Relaxed structures from a DFT study of these cases:
- Ca2ZrO4 (Pbca)
- Ruddlesden-Popper Ca2ZrO4; stress-free
- perovskite CaZrO3; stress-free
- rock-salt CaO; stress-free

They can include metastable forms, forms that only their symmetry keeps from distorting, and reference structures, such as a clean host or a free molecule. Many lattices were held, and may come from another functional. Learned potentials proposed many of the starting structures, and made any amorphous part.

A crystal, started in the Ruddlesden–Popper n = 1 structure (Ca2ZrO4), relaxed in PBEsol with the lattice free:
{"group": "Pbca", "cell": {"a": 5.644, "b": 5.789, "c": 11.738}, "sites": [["Ca", "8c", 0.0111, 0.0574, 0.6552], ["O", "8c", 0.101, 0.0458, 0.1689], ["O", "8c", 0.1945, 0.1963, 0.4644], ["Zr", "4a", 0, 0, 0]]}

A crystal, started in the Ruddlesden–Popper n = 1 structure (Ca2ZrO4), relaxed in r2SCAN+rVV10 with the lattice free:
{"group": "Pbca", "cell": {"a": 5.651, "b": 5.804, "c": 11.768}, "sites": [["Ca", "8c", 0.0092, 0.0581, 0.6554], ["O", "8c", 0.1016, 0.0454, 0.1688], ["O", "8c", 0.1953, 0.1975, 0.4638], ["Zr", "4a", 0, 0, 0]]}

A crystal, started in the Ruddlesden–Popper n = 1 structure (Ca2ZrO4), relaxed in LDA with the lattice free:
{"group": "Pbca", "cell": {"a": 5.584, "b": 5.746, "c": 11.594}, "sites": [["Ca", "8c", 0.009, 0.0597, 0.6556], ["O", "8c", 0.1047, 0.0476, 0.1694], ["O", "8c", 0.1939, 0.1961, 0.4629], ["Zr", "4a", 0, 0, 0]]}
